Relaxed surfaces of BaY2F8 (C2/m)

Miller indices refer to the conventional cell with roughly a = 7.0 Å, b = 10.5 Å, c = 4.3 Å, beta = 99.7°. A slab's termination, or an adsorbate's site, needn't be the most stable one. Unless it was free, the lattice is the bulk crystal's, which may come from another functional.

A (100) slab (3 Ba, 24 F and 6 Y atoms), relaxed in r2SCAN:
33
Lattice="4.2673 0 0 0 10.4971 0 0 0 25.2518" pbc="T T F"
F 2.152 1.602 7.955
F 2.152 8.896 7.955
F 1.536 5.249 8.167
Ba 4.247 0 9.002
F 0.014 2.796 9.141
F 0.014 7.702 9.141
Y 2.151 3.38 9.229
Y 2.151 7.117 9.229
F 3.313 5.249 9.959
F 2.218 1.468 10.506
F 2.218 9.029 10.506
F 1.502 3.785 11.331
F 1.502 6.712 11.331
F 0.48 0 11.827
Y 1.535 1.822 12.626
F 3.669 2.54 12.626
Ba 3.669 5.249 12.626
F 3.669 7.957 12.626
Y 1.535 8.675 12.626
F 2.59 0 13.425
F 1.569 3.785 13.92
F 1.569 6.712 13.92
F 0.852 1.468 14.746
F 0.852 9.029 14.746
F 4.025 5.249 15.293
Y 0.919 3.38 16.023
Y 0.919 7.117 16.023
F 3.056 2.796 16.111
F 3.056 7.702 16.111
Ba 3.09 0 16.25
F 1.535 5.249 17.085
F 0.918 1.602 17.297
F 0.918 8.896 17.297

A (001) slab (6 Ba, 48 F and 12 Y atoms), relaxed in r2SCAN:
66
Lattice="6.3028 0 0 -1.4258 11.624 0 0 0 28.4122" pbc="T T F"
F 0.246 4.459 7.946
F 4.52 7.307 7.937
Ba 2.396 5.852 8.187
F 3.77 3.543 8.723
F 0.269 9.281 8.752
F 3.782 0.474 9.277
F 0.393 2.202 9.72
F 2.687 8.018 9.73
F 0.305 6.387 9.814
Y 5.7 4.215 9.899
Y 5.047 8.059 9.886
Y 2.569 2.147 10.073
Y 1.792 10.08 10.101
F 4.122 5.843 10.225
F 4.061 10.092 10.204
F 1.747 4.277 10.295
F 1.705 0.051 10.545
F 4.474 2.626 11.075
F 0.555 8.607 11.223
F -0.245 4.835 12.05
F 4.266 7.952 12.038
Ba 5.945 0.593 12.092
Ba 1.995 6.432 12.134
F 1.864 2.158 12.157
F 2.251 10.783 12.153
F 3.463 4.233 13.008
F -0.398 10.132 13.067
F -0.104 6.947 13.889
F 2.347 8.6 13.92
F 3.782 1.165 14.007
F -0.085 2.762 13.98
Y 5.296 4.826 14.148
Y 4.654 8.597 14.145
Y 2.23 2.814 14.264
Y 1.446 10.667 14.267
F 1.308 4.878 14.433
F 3.744 6.475 14.405
F 1.328 0.693 14.523
F 3.753 10.664 14.492
F 0.195 9.132 15.345
F 4.063 3.407 15.405
Ba 5.531 1.208 16.278
F -0.641 5.482 16.256
Ba 1.581 7.047 16.32
F 3.849 8.481 16.259
F 1.468 2.805 16.362
F 1.834 11.312 16.374
F -0.758 10.658 17.19
F 3.052 5.014 17.338
F -0.481 7.589 17.867
F 5.779 3.363 18.117
F 3.404 1.797 18.187
F 2.039 9.172 18.208
Y 4.957 5.493 18.339
Y 4.308 9.184 18.311
Y 1.825 3.425 18.514
Y 1.053 11.205 18.526
F 0.918 1.253 18.598
F 0.83 5.438 18.692
F 3.414 11.246 18.682
F 3.744 7.166 19.136
F 3.756 4.097 19.689
F -0.472 9.983 19.66
Ba 5.129 1.788 20.225
F 3.006 0.333 20.475
F 0.977 3.181 20.466

A (021) slab (4 Ba, 32 F and 8 Y atoms), relaxed in r2SCAN:
44
Lattice="6.9794 0 0 2.7579 6.7247 0 0 0 29.0393" pbc="T T F"
F 6.827 2.08 7.997
F 1.968 3.798 8.667
F 7.346 5.855 8.773
F 4.527 4.315 9.018
Y 6.723 3.852 9.186
Ba 9.656 6.715 9.511
F 2.665 0.637 10.228
F 5.351 2.206 10.213
Y 3.197 2.8 10.155
F 7.921 2.64 10.683
F 6.206 4.711 11.213
F 2.813 4.63 11.288
F 8.105 6.698 11.933
F 3.667 2.036 12.215
F 0.901 0.311 12.292
Y 5.87 6.586 12.362
Ba 6.26 2.612 12.913
F 4.615 4.93 13.412
Y 2.392 5.396 13.368
F 1.833 3.235 13.604
F 7.139 5.289 13.816
F 2.696 0.652 14.443
F 6.31 0.508 14.596
F 4.625 2.595 15.223
F 2.951 4.65 15.436
F 7.149 2.955 15.628
Y 2.392 2.489 15.671
Ba 5.503 5.273 16.127
F 1.126 0.849 16.747
Y 5.894 1.299 16.677
F 8.097 5.849 16.824
F 3.658 1.186 17.106
F 5.557 3.174 17.826
F 1.971 3.255 17.751
F 3.842 5.245 18.357
F 6.34 0.523 18.812
F 6.412 5.679 18.827
Y 8.566 5.084 18.884
Ba 2.108 1.17 19.529
Y 5.04 4.033 19.853
F 7.237 3.569 20.021
F 4.417 2.03 20.266
F 2.816 4.086 20.372
F 4.936 5.805 21.042

A (130) slab (4 Ba, 32 F and 8 Y atoms), relaxed in r2SCAN:
44
Lattice="4.2673 0 0 1.7952 11.5727 0 0 0 27.6089" pbc="T T F"
F 3.171 5.672 7.98
F 3.813 2.36 8.091
F 3.612 9.828 8.313
F 5.426 7.658 8.405
Y 3.292 7.687 9.04
Y 2.863 3.894 9.245
Ba 5.901 11.465 9.159
F 0.716 4.296 9.745
F 1.992 1.793 9.863
F 2.751 5.94 10.445
F 2.233 9.168 10.431
F 4.369 7.869 11.009
F 3.955 11.066 11.006
F 2.894 3.579 11.493
F 4.232 1.139 11.557
Y 2.106 1.526 12.152
Ba 4.908 5.48 12.224
Y 3.324 9.342 12.354
F 2.699 7.257 12.964
F 5.455 9.647 12.977
F 1.091 3.054 13.436
F 3.288 11.372 13.478
F 2.775 4.962 14.131
F 3.176 1.707 14.173
F 4.874 6.686 14.632
F 3.363 9.077 14.644
Y 2.738 6.991 15.255
Ba 5.422 10.853 15.385
Y 2.161 3.235 15.457
F 1.373 1.182 16.116
F 4.303 3.622 16.051
F 2.108 5.268 16.603
F 1.693 8.464 16.6
F 3.83 7.165 17.178
F 3.312 10.394 17.164
F 2.275 2.968 17.746
F 3.551 0.465 17.864
Y 1.404 0.867 18.364
Ba 4.429 4.868 18.449
Y 2.77 8.646 18.569
F 4.904 8.675 19.204
F 2.45 6.506 19.295
F 0.454 2.401 19.518
F 2.891 10.661 19.628
